Relaxed surfaces of CaSn4Te5 (I4/mmm)

Miller indices refer to the conventional cell with roughly a = 4.5 Å, c = 31.7 Å. A slab's termination, or an adsorbate's site, needn't be the most stable one. Unless it was free, the lattice is the bulk crystal's, which may come from another functional.

A (001) slab (1 Ca, 4 Sn and 5 Te atoms), relaxed in r2SCAN+rVV10 with the first 2 atoms held:
10
Lattice="4.4792 0 0 0 4.4792 0 0 0 27.7613" pbc="T T F"
Te 0 0 13.864
Sn 2.24 2.24 13.862
Te 0 0 7.55
Sn 2.24 2.24 7.693
Sn 0 0 10.573
Te 2.24 2.24 10.673
Te 2.24 2.24 17.022
Ca 0 0 17.116
Sn 2.24 2.24 20.033
Te 0 0 20.224

A (110) slab (4 Ca, 16 Sn and 20 Te atoms), relaxed in r2SCAN+rVV10:
40
Lattice="6.3345 0 0 -3.1673 15.9104 0 0 0 24.5218" pbc="T T F"
Te 3.167 0 7.434
Te -0.008 3.146 7.502
Te 3.169 6.36 7.502
Te -0.002 9.551 7.502
Te 3.175 12.765 7.502
Ca 0 0 7.652
Sn 3.17 3.112 7.696
Sn -0.007 6.449 7.684
Sn 3.175 9.461 7.684
Sn -0.003 12.798 7.696
Sn -0.002 3.158 10.44
Sn 3.169 12.752 10.44
Sn 3.163 6.396 10.461
Sn 0.004 9.514 10.461
Ca 3.167 0 10.595
Te 3.16 3.182 10.613
Te 0.001 6.352 10.625
Te 3.166 9.558 10.625
Te 0.007 12.729 10.613
Te 0 0 10.734
Te 3.167 0 13.788
Ca 0 0 13.927
Te -0.007 3.182 13.909
Te 3.168 6.352 13.897
Te -0.001 9.558 13.897
Te 3.175 12.729 13.909
Sn 3.165 3.158 14.082
Sn -0.004 6.396 14.06
Sn 3.172 9.514 14.06
Sn 0.002 12.752 14.082
Sn 0.003 3.112 16.826
Sn 3.16 6.449 16.838
Sn 0.007 9.461 16.838
Sn 3.165 12.798 16.826
Ca 3.167 0 16.87
Te 3.159 3.146 17.02
Te 0.002 6.36 17.02
Te 3.166 9.551 17.02
Te 0.008 12.765 17.02
Te 0 0 17.088

A (112) slab (4 Ca, 16 Sn and 20 Te atoms), relaxed in r2SCAN+rVV10:
40
Lattice="6.3345 0 0 0 16.2226 0 0 0 26.8315" pbc="T T F"
Te 3.167 8.697 7.646
Sn 0 8.842 7.843
Te 0 11.787 8.227
Sn 3.167 11.594 8.379
Te 3.167 14.962 8.662
Ca 0 14.95 8.891
Te 0 1.825 9.296
Sn 3.167 1.643 9.42
Te 3.167 5.024 9.919
Sn 0 5.033 10.052
Sn 3.167 8 10.492
Te 0 8.128 10.679
Sn 0 11.306 11.217
Te 3.167 11.247 11.29
Ca 3.167 14.366 11.769
Te 0 14.356 11.914
Sn 0 1.331 12.23
Te 3.167 1.288 12.347
Sn 3.167 4.436 12.808
Te 0 4.41 12.914
Te 3.167 7.484 13.917
Sn 0 7.458 14.024
Te 0 10.606 14.485
Sn 3.167 10.562 14.601
Te 3.167 13.76 14.918
Ca 0 13.751 15.063
Te 0 0.647 15.542
Sn 3.167 0.588 15.615
Te 3.167 3.766 16.153
Sn 0 3.894 16.339
Sn 3.167 6.861 16.779
Te 0 6.87 16.913
Sn 0 10.251 17.412
Te 3.167 10.069 17.535
Ca 3.167 13.167 17.94
Te 0 13.155 18.17
Sn 0 0.3 18.453
Te 3.167 0.107 18.604
Sn 3.167 3.052 18.988
Te 0 3.197 19.186

A (114) slab (4 Ca, 16 Sn and 20 Te atoms), relaxed in r2SCAN+rVV10:
40
Lattice="6.3345 0 0 3.1673 17.125 0 0 0 26.2112" pbc="T T F"
Te 3.167 9.565 7.514
Sn 6.335 9.651 7.782
Te 6.335 2.326 8.167
Sn 3.167 2.438 8.371
Te 6.335 12.485 8.62
Ca 3.167 12.379 8.807
Te 3.167 5.254 9.208
Sn 6.335 5.103 9.298
Te 3.167 15.396 9.9
Sn 6.335 15.407 10.038
Sn 3.167 8.521 10.187
Te 6.335 8.365 10.392
Sn 6.335 1.236 10.881
Te 3.167 1.225 11.075
Ca 6.335 11.279 11.562
Te 3.167 11.243 11.675
Sn 3.167 4.286 12.037
Te 6.335 4.246 12.132
Sn 3.167 14.313 12.69
Te 6.335 14.286 12.727
Te 3.167 7.077 13.485
Sn 6.335 7.05 13.522
Te 3.167 17.117 14.079
Sn 6.335 17.077 14.175
Te 6.335 10.12 14.536
Ca 3.167 10.084 14.649
Te 3.167 3.013 15.136
Sn 6.335 3.002 15.331
Te 3.167 12.998 15.82
Sn 6.335 12.842 16.024
Sn 3.167 5.956 16.174
Te 6.335 5.967 16.311
Sn 3.167 16.259 16.913
Te 6.335 16.108 17.003
Ca 6.335 8.984 17.404
Te 3.167 8.878 17.591
Sn 3.167 1.8 17.84
Te 6.335 1.912 18.044
Sn 3.167 11.711 18.429
Te 6.335 11.798 18.697
